Relaxed surfaces of Nb3Sn5Ru8Sr2 (I4/mmm)

Miller indices refer to the conventional cell with roughly a = 4.5 Å, c = 33.8 Å. A slab's termination, or an adsorbate's site, needn't be the most stable one. Unless it was free, the lattice is the bulk crystal's, which may come from another functional.

A (001) slab (3 Nb, 8 Ru, 5 Sn and 2 Sr atoms), relaxed in r2SCAN+rVV10:
18
Lattice="4.47 0 0 0 4.47 0 0 0 29.6428" pbc="T T F"
Sr 0 0 7.699
Sn 2.235 2.235 8.518
Ru 2.235 0 10.153
Ru 0 2.235 10.153
Sn 0 0 11.603
Nb 2.235 2.235 11.57
Ru 2.235 0 13.27
Ru 0 2.235 13.27
Nb 0 0 14.821
Sn 2.235 2.235 14.821
Ru 2.235 0 16.373
Ru 0 2.235 16.373
Sn 0 0 18.04
Nb 2.235 2.235 18.073
Ru 2.235 0 19.49
Ru 0 2.235 19.49
Sn 2.235 2.235 21.124
Sr 0 0 21.944

A (101) slab (9 Nb, 24 Ru, 15 Sn and 6 Sr atoms), relaxed in r2SCAN+rVV10 with the first 18 atoms held:
54
Lattice="4.47 0 0 -2.235 17.3352 0 0 0 28.2126" pbc="T T F"
Sn 0 10.22 12.133
Ru 2.235 11.846 12.344
Nb 0 13.246 12.526
Ru 2.235 14.934 12.746
Sn 0 16.471 12.945
Ru 0 0.673 13.145
Nb 2.235 2.361 13.365
Ru 0 3.761 13.547
Sn 2.235 5.386 13.758
Sr 2.235 9.121 14.244
Ru 0 11.557 14.56
Sn 2.235 12.993 14.747
Ru 0 14.646 14.962
Nb 2.235 16.183 15.162
Ru 2.235 0.384 15.362
Sn 0 2.037 15.576
Ru 2.235 3.473 15.763
Sr 0 5.909 16.08
Sn 0 11.366 7.362
Ru 2.235 12.622 7.992
Nb 0 14.107 8.173
Sn 0 17.144 8.195
Ru 2.235 15.588 8.5
Ru 0 1.215 8.891
Nb 2.235 2.77 8.944
Sn 2.235 5.673 8.972
Ru 0 4.236 9.196
Sr 2.235 9.838 9.567
Ru 0 12.207 10.078
Sn 2.235 13.61 10.383
Ru 0 15.256 10.52
Nb 2.235 16.786 10.696
Ru 2.235 0.965 10.916
Sn 0 2.583 11.201
Ru 2.235 4.005 11.292
Sr 0 6.431 11.492
Sn 0 9.649 16.635
Ru 2.235 11.297 16.833
Nb 0 12.694 16.986
Ru 2.235 14.36 17.173
Sn 0 15.882 17.329
Ru 0 0.064 17.564
Nb 2.235 1.71 17.803
Ru 0 3.109 18.032
Sn 2.235 4.738 18.297
Ru 0 11.214 18.873
Sr 2.235 8.96 19.053
Ru 0 14.067 19.241
Sn 2.235 12.528 19.486
Nb 2.235 15.583 19.5
Ru 0 17.125 19.635
Ru 2.235 2.607 20.027
Sn 0 1.178 20.281
Sr 0 4.545 20.823

A (100) slab (15 Nb, 40 Ru, 25 Sn and 10 Sr atoms), relaxed in r2SCAN+rVV10:
90
Lattice="4.47 0 0 0 34.3811 0 0 0 24.3401" pbc="T T F"
Sr 2.235 10.677 7.343
Sr 2.235 23.704 7.343
Sn 2.235 0 7.383
Sn 2.235 5.906 7.353
Sn 2.235 14.166 7.412
Sn 2.235 20.215 7.412
Sn 2.235 28.476 7.353
Nb 2.235 3.042 7.742
Nb 2.235 31.339 7.742
Ru 0 4.528 7.779
Ru 0 12.783 7.849
Nb 2.235 17.191 7.803
Ru 0 21.598 7.849
Ru 0 29.853 7.779
Ru 0 1.503 7.883
Ru 0 15.641 7.868
Ru 0 18.74 7.868
Ru 0 32.878 7.883
Sr 0 7.07 9.734
Sr 0 27.311 9.734
Sn 0 10.894 9.833
Sn 0 23.487 9.833
Nb 0 0 9.893
Ru 2.235 1.54 9.925
Ru 2.235 4.613 9.9
Ru 2.235 12.566 9.886
Nb 0 13.973 9.935
Ru 2.235 15.65 9.948
Ru 2.235 18.731 9.948
Nb 0 20.408 9.935
Ru 2.235 21.815 9.886
Ru 2.235 29.768 9.9
Ru 2.235 32.841 9.925
Sn 0 3.192 10.002
Sn 0 17.191 9.99
Sn 0 31.189 10.002
Sn 2.235 0 12.17
Ru 0 1.559 12.17
Nb 2.235 3.229 12.17
Ru 0 4.694 12.17
Sn 2.235 6.313 12.17
Sr 2.235 10.085 12.17
Ru 0 12.478 12.17
Sn 2.235 13.949 12.17
Ru 0 15.633 12.17
Nb 2.235 17.191 12.17
Ru 0 18.748 12.17
Sn 2.235 20.432 12.17
Ru 0 21.903 12.17
Sr 2.235 24.296 12.17
Sn 2.235 28.068 12.17
Ru 0 29.687 12.17
Nb 2.235 31.152 12.17
Ru 0 32.822 12.17
Sn 0 3.192 14.338
Sn 0 31.189 14.338
Nb 0 0 14.447
Ru 2.235 1.54 14.415
Ru 2.235 4.613 14.44
Nb 0 13.973 14.405
Ru 2.235 15.65 14.393
Sn 0 17.191 14.35
Ru 2.235 18.731 14.393
Nb 0 20.408 14.405
Ru 2.235 29.768 14.44
Ru 2.235 32.841 14.415
Sn 0 10.894 14.507
Ru 2.235 12.566 14.454
Ru 2.235 21.815 14.454
Sn 0 23.487 14.507
Sr 0 7.07 14.606
Sr 0 27.311 14.606
Ru 0 1.503 16.457
Ru 0 12.783 16.491
Ru 0 15.641 16.473
Nb 2.235 17.191 16.537
Ru 0 18.74 16.473
Ru 0 21.598 16.491
Ru 0 32.878 16.457
Nb 2.235 3.042 16.598
Ru 0 4.528 16.562
Ru 0 29.853 16.562
Nb 2.235 31.339 16.598
Sn 2.235 14.166 16.928
Sn 2.235 20.215 16.928
Sn 2.235 0 16.957
Sn 2.235 5.906 16.987
Sr 2.235 10.677 16.997
Sr 2.235 23.704 16.997
Sn 2.235 28.476 16.987

A (103) slab (9 Nb, 24 Ru, 15 Sn and 6 Sr atoms), relaxed in r2SCAN+rVV10 with the first 29 atoms held:
54
Lattice="4.47 0 0 -2.235 18.4519 0 0 0 30.6894" pbc="T T F"
Ru 0 17.924 11.983
Sn 0 12.767 12.37
Ru 0 7.609 12.757
Sr 0 1.762 12.876
Ru 2.235 14.211 12.933
Sn 2.235 8.958 13.283
Nb 0 15.797 13.552
Ru 0 10.511 13.889
Ru 2.235 17.112 14.065
Sn 0 5.27 14.244
Nb 2.235 11.955 14.452
Sn 2.235 0.187 14.66
Ru 2.235 6.797 14.84
Ru 0 13.399 15.015
Nb 0 8.113 15.353
Sn 2.235 14.951 15.621
Sr 2.235 3.696 16.029
Ru 2.235 9.698 15.971
Ru 0 16.3 16.147
Sn 0 11.142 16.534
Ru 0 5.985 16.922
Sr 0 0.137 17.04
Ru 2.235 12.586 17.098
Sn 2.235 7.333 17.448
Nb 0 14.172 17.716
Ru 0 8.886 18.053
Ru 2.235 15.488 18.229
Sn 0 3.646 18.409
Nb 2.235 10.33 18.617
Sr 2.235 7.977 7.549
Ru 0 9.605 8.795
Sn 2.235 11.047 8.891
Sn 0 7.14 9.948
Ru 0 12.195 9.861
Nb 2.235 13.672 10.392
Ru 2.235 8.583 10.619
Ru 0 15.076 11.047
Nb 0 9.869 11.201
Sn 2.235 16.667 11.237
Sr 2.235 5.527 11.802
Ru 2.235 11.374 11.815
Ru 2.235 5.15 18.84
Sn 0 16.912 18.888
Ru 0 11.734 19.178
Nb 0 6.514 19.475
Sn 2.235 13.282 19.718
Ru 2.235 8.091 19.948
Ru 0 14.546 20.37
Sn 0 9.266 20.94
Ru 2.235 10.867 21.04
Sr 2.235 16.597 21.388
Nb 0 12.211 21.74
Ru 2.235 13.605 22.282
Sn 0 14.654 23.226

A (102) slab (15 Nb, 40 Ru, 25 Sn and 10 Sr atoms), relaxed in r2SCAN+rVV10 with the first 49 atoms held:
90
Lattice="4.47 0 0 0 35.5244 0 0 0 29.5938" pbc="T T F"
Ru 0 16.45 12.045
Sr 0 25.257 12.026
Ru 0 34.212 12.045
Sn 0 8.287 12.232
Nb 2.235 0.335 12.474
Sn 2.235 18.063 12.465
Ru 2.235 9.873 12.645
Ru 2.235 27.636 12.645
Ru 0 1.702 12.829
Ru 0 19.464 12.829
Nb 0 11.24 13
Sn 0 29.036 13.009
Sn 2.235 3.288 13.241
Ru 2.235 12.887 13.428
Sr 2.235 21.842 13.447
Ru 2.235 30.65 13.428
Sn 0 14.387 13.818
Nb 0 32.15 13.818
Sr 2.235 6.933 14.189
Ru 2.235 15.887 14.208
Ru 2.235 33.65 14.208
Sn 2.235 25.487 14.395
Nb 0 17.535 14.637
Sn 0 35.263 14.628
Ru 0 9.311 14.808
Ru 0 27.073 14.808
Ru 2.235 1.139 14.992
Ru 2.235 18.901 14.992
Sn 2.235 10.712 15.172
Nb 2.235 28.44 15.163
Sn 0 20.488 15.405
Sr 0 3.517 15.611
Ru 0 12.325 15.591
Ru 0 30.087 15.591
Nb 2.235 13.825 15.981
Sn 2.235 31.587 15.981
Ru 0 15.325 16.371
Sr 0 24.132 16.352
Ru 0 33.087 16.371
Sn 0 7.162 16.558
Sn 2.235 16.938 16.791
Nb 2.235 34.735 16.8
Ru 2.235 8.748 16.971
Ru 2.235 26.511 16.971
Ru 0 0.577 17.155
Ru 0 18.339 17.155
Nb 0 10.115 17.326
Sn 0 27.911 17.335
Sn 2.235 2.163 17.568
Sr 0 27.298 7.493
Sn 0 30.521 8.437
Ru 2.235 29.073 8.51
Ru 2.235 31.797 9.268
Nb 0 33.316 9.589
Sr 2.235 8.778 9.729
Sn 0 0.824 10.026
Sn 2.235 26.77 9.985
Ru 2.235 34.786 10.052
Ru 0 28.302 10.437
Sn 2.235 12.095 10.621
Ru 0 10.622 10.718
Ru 2.235 2.048 10.807
Nb 2.235 29.669 10.849
Sr 0 4.313 10.946
Ru 0 31.252 11.285
Ru 0 13.419 11.398
Nb 2.235 14.944 11.726
Sn 2.235 32.733 11.708
Ru 2.235 11.787 17.581
Ru 2.235 29.492 17.765
Sr 2.235 20.587 18.023
Nb 0 30.968 18.173
Ru 2.235 14.696 18.336
Sn 0 13.08 18.407
Ru 2.235 32.471 18.536
Nb 0 16.125 18.835
Sn 0 34.084 18.88
Sn 2.235 24.53 19.014
Ru 0 25.978 19.039
Ru 2.235 17.604 19.246
Ru 2.235 35.446 19.354
Nb 2.235 27.415 19.482
Ru 0 28.976 19.756
Sn 0 18.765 19.982
Sr 0 2.092 20.094
Ru 0 31.873 20.496
Sn 2.235 30.283 20.606
Nb 2.235 33.301 21.006
Ru 0 34.751 21.379
Sn 2.235 0.394 22.166

A (211) slab (18 Nb, 48 Ru, 30 Sn and 12 Sr atoms), relaxed in r2SCAN+rVV10 with the first 39 atoms held:
108
Lattice="9.9953 0 0 2.9986 17.2196 0 0 0 27.2315" pbc="T T F"
Sr 1.999 7.341 11.549
Ru 6.997 4.888 11.691
Sn 1.999 3.443 11.775
Ru 6.997 1.779 11.872
Nb 1.999 0.232 11.962
Sn 4.998 14.24 12.149
Ru 9.995 15.904 12.052
Ru 9.995 12.795 12.233
Sr 4.998 10.342 12.375
Sn 4.998 6.582 12.594
Ru 9.995 4.946 12.689
Nb 4.998 3.537 12.771
Ru 9.995 1.837 12.87
Sn 4.998 0.29 12.96
Ru 2.999 15.962 13.05
Nb 7.996 14.263 13.149
Ru 2.999 12.853 13.231
Sn 7.996 11.217 13.326
Sr 7.996 7.458 13.544
Ru 2.999 5.004 13.687
Sn 7.996 3.559 13.771
Ru 2.999 1.895 13.868
Nb 7.996 0.348 13.958
Ru 5.997 16.02 14.048
Sn 10.995 14.356 14.145
Ru 5.997 12.911 14.229
Sr 10.995 10.458 14.371
Sn 10.995 6.699 14.59
Ru 5.997 5.062 14.685
Nb 1 3.653 14.767
Ru 5.997 1.953 14.866
Sn 1 0.406 14.956
Ru 8.996 16.078 15.046
Nb 3.998 14.379 15.144
Ru 8.996 12.969 15.226
Sn 3.998 11.333 15.322
Sr 3.998 7.574 15.54
Ru 8.996 5.12 15.683
Sn 3.998 3.675 15.767
Sn 10.097 3.069 7.674
Ru 4.772 4.445 7.88
Sn 3.048 14.126 8.037
Sr 2.906 10.586 8.127
Nb 9.829 0.008 8.169
Ru 5.062 1.484 8.171
Ru 8.056 15.753 8.347
Ru 7.832 12.788 8.411
Sn 2.853 6.164 8.456
Sn 2.93 0.031 8.748
Nb 3.039 3.169 8.727
Ru 8.172 4.46 8.786
Ru 8.071 1.568 8.897
Nb 6.049 14.115 9.061
Ru 11.054 15.76 9.077
Sn 5.966 11.065 9.224
Ru 11.095 12.818 9.285
Sr 5.97 7.034 9.366
Ru 1.029 4.671 9.636
Sn 6.042 3.305 9.821
Nb 6.004 0.114 9.927
Ru 1.014 1.598 9.911
Ru 4.015 15.828 10.079
Sr 8.994 10.356 10.221
Ru 4.035 12.732 10.174
Sn 9.032 14.169 10.219
Sn 9.029 6.374 10.489
Ru 3.985 4.811 10.658
Nb 9 3.345 10.757
Ru 3.95 1.715 10.868
Sn 8.973 0.167 11.009
Ru 6.945 15.842 11.05
Nb 12.016 14.19 11.106
Ru 6.973 12.746 11.187
Sn 2.009 11.141 11.259
Ru 9.031 2.012 15.856
Nb 3.969 0.474 15.979
Ru 12.031 16.155 16.037
Sn 6.994 14.484 16.083
Ru 12.013 13.064 16.289
Sr 6.971 10.545 16.39
Sn 6.997 6.818 16.582
Ru 2.032 5.153 16.744
Nb 6.972 3.678 16.764
Ru 1.995 2.096 16.867
Sn 6.929 0.55 16.967
Ru 4.991 16.182 17.044
Nb 10.02 14.651 17.064
Sn 9.997 11.437 17.328
Ru 5.015 13.151 17.288
Ru 4.915 5.223 17.727
Sr 9.974 7.472 17.74
Ru 4.856 2.144 17.793
Sn 10.076 3.81 17.88
Ru 7.868 16.243 17.936
Nb 9.94 0.595 17.998
Ru 7.978 13.188 18.219
Sn 3.043 14.609 18.303
Ru 7.731 4.996 18.469
Ru 8.15 2.169 18.608
Nb 3.187 3.758 18.646
Sr 3.003 10.987 18.593
Sn 3.03 6.826 18.692
Ru 11.085 16.291 18.775
Ru 10.505 13.523 18.995
Nb 6.197 14.712 18.963
Sn 2.934 0.643 19.095
Sn 6.201 11.708 19.406
Sr 6.007 7.613 19.625

A (219) slab (18 Nb, 48 Ru, 30 Sn and 12 Sr atoms), relaxed in r2SCAN+rVV10 with the first 49 atoms held:
108
Lattice="9.9953 0 0 -2.9986 19.402 0 0 0 28.5811" pbc="T T F"
Sn 4.998 1.367 11.899
Sn 0 12.119 11.914
Ru 2.999 3.282 12.025
Ru -1.999 13.865 12.128
Nb 1 4.997 12.256
Ru -1 6.969 12.352
Sn 6.997 8.805 12.519
Ru 4.998 10.642 12.686
Nb 2.999 12.614 12.783
Ru 5.997 3.746 12.911
Ru 1 14.328 13.014
Sn 3.998 5.492 13.125
Sn -1 16.244 13.139
Sr 7.996 1.105 13.164
Ru 1.999 7.432 13.238
Nb 0 9.269 13.405
Ru 7.996 11.105 13.572
Sr 1.999 17.432 13.646
Sn 1 2.294 13.671
Sn 5.997 13.046 13.685
Ru 8.996 4.209 13.796
Ru 3.998 14.792 13.899
Nb 6.997 5.924 14.027
Ru 4.998 7.895 14.124
Sn 2.999 9.732 14.291
Ru 1 11.569 14.458
Nb -1 13.54 14.554
Ru 1.999 4.673 14.682
Ru 6.997 15.255 14.785
Sr 3.998 2.032 14.936
Sn 0 6.419 14.896
Sn 4.998 17.17 14.911
Ru 7.996 8.359 15.009
Nb 5.997 10.196 15.176
Ru 3.998 12.032 15.343
Sn 6.997 3.221 15.442
Sr -1.999 18.359 15.417
Sn 1.999 13.973 15.456
Ru 4.998 5.136 15.567
Ru 0 15.718 15.67
Nb 2.999 6.851 15.798
Ru 1 8.822 15.895
Sn -1 10.659 16.062
Ru 6.997 12.496 16.229
Nb 4.998 14.467 16.325
Ru 7.996 5.6 16.453
Ru 2.999 16.182 16.556
Sn 5.997 7.345 16.668
Sn 1 18.097 16.682
Sn 0.849 13.003 7.722
Ru 2.747 11.197 7.946
Sn 8.041 10.087 8.226
Sr 4.002 14.06 8.261
Ru -0.082 8.312 8.511
Ru 6.167 11.79 8.798
Sn 5.076 6.863 8.951
Ru 3.187 8.715 9.324
Nb 0.954 10.518 9.258
Ru -0.974 12.337 9.46
Sn 7.026 14.188 9.558
Nb 8.096 7.342 9.89
Ru -0.047 5.591 9.971
Ru 6.087 9.141 10.06
Sr 0.011 15.391 10.06
Sn 4.048 11.102 10.192
Ru 1.999 12.871 10.305
Nb 4.823 4.143 10.609
Ru 3.135 5.944 10.644
Sn 1.124 7.813 10.754
Ru -0.999 9.656 10.943
Nb 7.001 11.561 11.033
Sr 1.981 0.42 11.126
Ru 0.201 3.095 11.222
Ru 4.98 13.397 11.233
Sn 7.913 4.473 11.254
Sn 2.982 15.247 11.324
Ru 6.014 6.424 11.518
Nb 4.022 8.31 11.584
Ru 1.98 10.192 11.819
Sr 5.994 16.391 11.85
Sr 0 3.102 16.754
Ru 4.032 9.327 16.789
Nb 1.993 11.17 16.955
Ru -0.051 13.038 17.144
Sn 3.01 4.238 17.267
Ru 1.009 6.096 17.349
Ru 5.8 16.379 17.288
Sn -1.987 14.947 17.353
Sr 4.016 19.08 17.392
Nb -1.004 7.926 17.534
Ru 6.952 9.844 17.603
Ru 2.77 13.447 17.901
Sn 5.027 11.817 17.967
Nb 1.143 15.245 17.975
Ru 3.994 6.669 18.288
Sn 1.917 8.389 18.389
Sr 5.985 4.132 18.538
Ru -0.15 10.364 18.543
Nb 8.113 12.022 18.601
Sn 8.95 5.363 19.054
Ru 6.952 7.221 19.127
Ru 2.858 10.807 19.118
Nb 4.967 9.028 19.309
Ru -0.234 7.804 19.804
Sr 1.994 5.437 20.325
Sn 7.831 9.515 20.306
Ru 3.214 8.287 20.618
Sn 5.138 6.527 20.861

A (217) slab (18 Nb, 48 Ru, 30 Sn and 12 Sr atoms), relaxed in r2SCAN+rVV10 with the first 39 atoms held:
108
Lattice="9.9953 0 0 0.9995 18.5599 0 0 0 26.4162" pbc="T T F"
Ru 1.999 14.993 11.31
Nb 1.999 1.507 11.403
Ru 2.999 6.581 11.496
Ru 9.995 3.32 11.745
Nb 9.995 16.678 11.703
Sn 1 8.476 11.804
Ru 6.997 0.072 11.987
Sn 7.996 5.24 12.042
Sr 6.997 12.717 12.236
Ru 4.998 15.37 12.236
Sn 4.998 1.884 12.329
Ru 5.997 6.958 12.422
Sr 3.998 9.61 12.422
Sn 2.999 17.088 12.616
Ru 2.999 3.696 12.67
Ru 9.995 0.448 12.913
Sn 9.995 13.852 12.853
Nb 1 5.65 12.955
Ru 7.996 15.747 13.161
Nb 7.996 2.261 13.255
Ru 8.996 7.334 13.348
Ru 5.997 4.073 13.596
Nb 5.997 17.432 13.555
Sn 6.997 9.229 13.656
Ru 2.999 0.825 13.839
Sn 3.998 5.994 13.894
Sr 2.999 13.471 14.088
Ru 1 16.124 14.087
Sn 1 2.638 14.181
Ru 1.999 7.711 14.274
Sr 9.995 10.364 14.273
Ru 8.996 4.45 14.522
Sn 8.996 17.841 14.467
Sn 5.997 14.606 14.705
Ru 5.997 1.202 14.765
Nb 6.997 6.403 14.806
Ru 3.998 16.501 15.013
Nb 3.998 3.014 15.106
Ru 4.998 8.088 15.2
Ru 0.727 4.684 8.001
Sn 8.847 6.559 7.988
Nb 1.017 18.531 7.985
Ru 8.012 1.696 8.225
Sn 6.034 3.558 8.21
Nb 7.866 15.331 8.187
Sn 3.077 0.397 8.411
Sr 5.024 11.337 8.45
Ru 6.088 17.144 8.48
Sr 2.007 7.582 8.618
Ru 3.373 14.176 8.736
Sn 1.047 15.522 8.767
Ru 4.23 5.307 8.918
Ru 1.043 2.049 9.049
Sn 8.013 12.429 9.02
Ru 9.055 17.428 9.216
Nb 8.926 3.937 9.253
Nb 5.987 0.725 9.493
Ru 6.11 14.223 9.489
Ru 7.006 5.726 9.621
Nb 4.016 16.072 9.793
Ru 4.033 2.471 9.922
Sn 5.028 7.667 9.899
Sr 1.066 12.126 10.123
Ru 1.99 17.856 10.15
Sn 2.069 4.416 10.208
Ru 8.985 14.647 10.338
Ru 10.015 6.147 10.526
Sr 8.046 8.818 10.454
Sn 8.99 1.113 10.56
Sn 6.988 16.38 10.841
Ru 6.977 2.931 10.853
Nb 4.985 4.817 11.12
Sn 4.011 13.097 11.077
Ru 4.966 18.27 11.101
Ru 2.002 4.817 15.386
Sn 2.984 9.982 15.443
Nb 1.998 18.283 15.402
Ru 8.989 1.599 15.644
Sn 10.007 6.717 15.662
Sn 6.927 3.468 16.044
Sr 8.954 14.254 16.047
Ru 6.998 16.921 15.976
Ru 8.025 8.487 16.139
Sn 3.945 0.082 16.279
Ru 4.946 5.24 16.299
Sr 5.933 10.908 16.439
Ru 1.947 2.017 16.595
Sn 1.983 15.424 16.604
Nb 2.995 7.011 16.719
Ru 9.994 17.349 16.876
Nb 10.003 3.779 17.002
Ru 0.902 8.86 17.028
Ru 8.008 5.706 17.175
Nb 7.055 0.612 17.253
Ru 4.828 2.372 17.33
Sn 9.006 10.669 17.495
Ru 2.812 17.779 17.589
Sn 5.954 7.428 17.701
Ru 3.695 8.906 17.769
Sr 5.014 15.49 17.889
Sn 3.001 4.186 17.99
Ru 0.95 5.937 17.996
Sr 1.99 11.724 18.08
Ru 8.141 2.763 18.225
Sn 9.974 0.911 18.32
Nb 9.065 7.756 18.277
Sn 8.163 16.531 18.519
Ru 6.27 18.345 18.49

A (114) slab (12 Nb, 32 Ru, 20 Sn and 8 Sr atoms), relaxed in r2SCAN+rVV10 with the first 28 atoms held:
72
Lattice="6.3216 0 0 3.1608 18.316 0 0 0 27.5193" pbc="T T F"
Sn 3.161 6.946 11.584
Ru 4.741 11.952 11.741
Ru 7.902 11.952 11.741
Sn 3.161 16.971 11.903
Nb 6.322 17.005 11.916
Nb 3.161 9.809 12.637
Sn 6.322 9.842 12.649
Ru 4.741 14.862 12.811
Ru 7.902 14.862 12.811
Sn 3.161 1.552 12.968
Sr 6.322 2.32 13.251
Ru 1.58 7.938 13.633
Ru 4.741 7.938 13.633
Sn 3.161 12.861 13.76
Nb 6.322 12.861 13.76
Ru 4.741 17.784 13.886
Ru 7.902 17.784 13.886
Sr 3.161 5.087 14.268
Sn 6.322 5.855 14.551
Ru 4.741 10.861 14.708
Ru 7.902 10.861 14.708
Nb 3.161 15.914 14.882
Sn 6.322 15.881 14.87
Nb 6.322 8.718 15.604
Sn 3.161 8.751 15.616
Ru 4.741 13.771 15.778
Ru 7.902 13.771 15.778
Sn 6.322 0.461 15.935
Sn 3.161 15.081 7.659
Ru 4.875 10.513 7.849
Ru 7.768 10.513 7.849
Nb 6.322 15.047 8.026
Sr 3.161 7.848 8.155
Sn 6.322 8.313 8.521
Ru 4.765 13.174 8.815
Ru 7.878 13.174 8.815
Sn 6.322 18.076 8.754
Nb 3.161 18.029 8.964
Sn 3.161 11.044 9.716
Nb 6.322 11.044 9.693
Ru 4.724 16.002 9.845
Ru 7.919 16.002 9.845
Sn 6.322 2.533 9.871
Sr 3.161 3.234 10.056
Ru 1.596 9.059 10.623
Ru 4.725 9.059 10.623
Nb 3.161 13.97 10.742
Ru 1.569 0.504 10.841
Ru 4.752 0.504 10.841
Sn 6.322 13.974 10.839
Sr 6.322 6.169 11.184
Sr 3.161 1.248 16.312
Ru 1.598 6.837 16.66
Ru 4.723 6.837 16.66
Sn 6.322 11.694 16.741
Nb 3.161 11.762 16.816
Ru 4.742 16.705 16.874
Ru 7.901 16.705 16.874
Sr 6.322 4.146 17.442
Sn 3.161 4.841 17.555
Ru 4.693 9.694 17.612
Ru 7.95 9.694 17.612
Sn 3.161 14.761 17.775
Nb 6.322 14.654 17.878
Nb 3.161 7.888 18.459
Ru 4.691 12.68 18.531
Ru 7.952 12.68 18.531
Sn 6.322 7.781 18.676
Sn 6.322 17.48 18.99
Sr 3.161 17.995 19.304
Ru 4.826 15.381 19.649
Ru 7.817 15.381 19.649

A (217) slab (18 Nb, 48 Ru, 30 Sn and 12 Sr atoms), relaxed in r2SCAN+rVV10 with the first 45 atoms held:
108
Lattice="9.9953 0 0 0.9995 18.5599 0 0 0 28.1745" pbc="T T F"
Ru 6.997 3.84 11.894
Sn 7.996 9.008 11.949
Ru 3.998 0.578 12.142
Sr 6.997 16.486 12.143
Sn 4.998 5.652 12.236
Ru 5.997 10.726 12.329
Sr 3.998 13.378 12.328
Sn 1.999 2.296 12.523
Ru 2.999 7.464 12.577
Ru 9.995 4.216 12.82
Sn 9.995 17.62 12.76
Nb 1 9.418 12.861
Ru 6.997 0.955 13.068
Nb 7.996 6.029 13.161
Ru 8.996 11.103 13.255
Nb 4.998 2.64 13.462
Ru 5.997 7.841 13.503
Sn 6.997 12.997 13.563
Ru 2.999 4.593 13.746
Sn 3.998 9.762 13.8
Ru 9.995 1.332 13.994
Sr 2.999 17.239 13.995
Sn 1 6.406 14.087
Ru 1.999 11.479 14.181
Sr 9.995 14.132 14.18
Sn 7.996 3.049 14.374
Ru 8.996 8.218 14.429
Sn 5.997 18.374 14.612
Ru 5.997 4.97 14.672
Nb 6.997 10.172 14.713
Ru 2.999 1.709 14.92
Nb 3.998 6.782 15.013
Ru 4.998 11.856 15.106
Nb 1 3.393 15.313
Ru 1.999 8.595 15.355
Sn 2.999 13.751 15.414
Ru 8.996 5.347 15.597
Sn 9.995 10.515 15.652
Ru 5.997 2.086 15.846
Sr 8.996 17.993 15.846
Sn 6.997 7.159 15.939
Ru 7.996 12.233 16.032
Sr 5.997 14.886 16.032
Sn 3.998 3.803 16.226
Ru 4.998 8.972 16.28
Ru 0.772 8.48 7.938
Sn 8.854 10.269 7.87
Sn 6.145 7.247 8.138
Sn 3.057 4.032 8.429
Sr 1.999 11.289 8.493
Ru 4.222 8.912 8.812
Ru 1.173 5.842 9.106
Nb 9.012 7.637 9.187
Ru 7.034 9.403 9.518
Nb 5.932 4.532 9.563
Ru 4.134 6.184 9.791
Sn 5.016 11.242 9.811
Nb 2.88 1.237 9.87
Sn 2.076 8.148 10.147
Sr 1.042 15.909 10.143
Ru 1.179 3.048 10.154
Sn 8.998 4.733 10.213
Ru 10.001 9.86 10.423
Sr 7.995 12.412 10.395
Ru 8.278 0.113 10.46
Sn 6.021 1.492 10.575
Ru 7.022 6.618 10.767
Sn 4.059 16.935 10.787
Ru 4.059 3.393 10.969
Nb 5.003 8.539 11.046
Ru 1.124 0.166 11.206
Nb 1.99 5.251 11.292
Ru 2.961 10.336 11.409
Nb 9.018 1.958 11.534
Ru 9.954 7.056 11.643
Sn 0.986 12.239 11.625
Sn 1.02 0.565 16.539
Ru 2.01 5.717 16.519
Nb 2.944 10.857 16.59
Ru 9.032 2.462 16.768
Nb 9.936 7.575 16.924
Ru 0.902 12.654 16.973
Nb 7.006 4.295 17.162
Ru 7.988 9.422 17.203
Ru 4.99 6.154 17.43
Sn 8.96 14.426 17.374
Sn 6.074 11.361 17.62
Ru 1.997 2.893 17.744
Sr 4.012 0.378 17.767
Sn 2.897 7.965 17.776
Ru 3.723 12.663 17.768
Sn 9.958 4.627 18.036
Ru 0.831 9.779 18.072
Sr 1.991 15.427 18.078
Sn 6.99 1.551 18.343
Ru 7.925 6.578 18.344
Nb 9.168 11.484 18.312
Ru 4.976 3.364 18.643
Nb 5.96 8.338 18.631
Ru 4.074 10.066 18.787
Nb 3.005 5.153 19.064
Ru 0.825 6.948 19.056
Ru 7.838 3.858 19.368
Sr 10.004 1.484 19.68
Ru 4.091 7.298 19.966
Sn 5.946 5.489 20.092
Sn 3.148 2.499 20.285
Ru 1.223 4.273 20.273
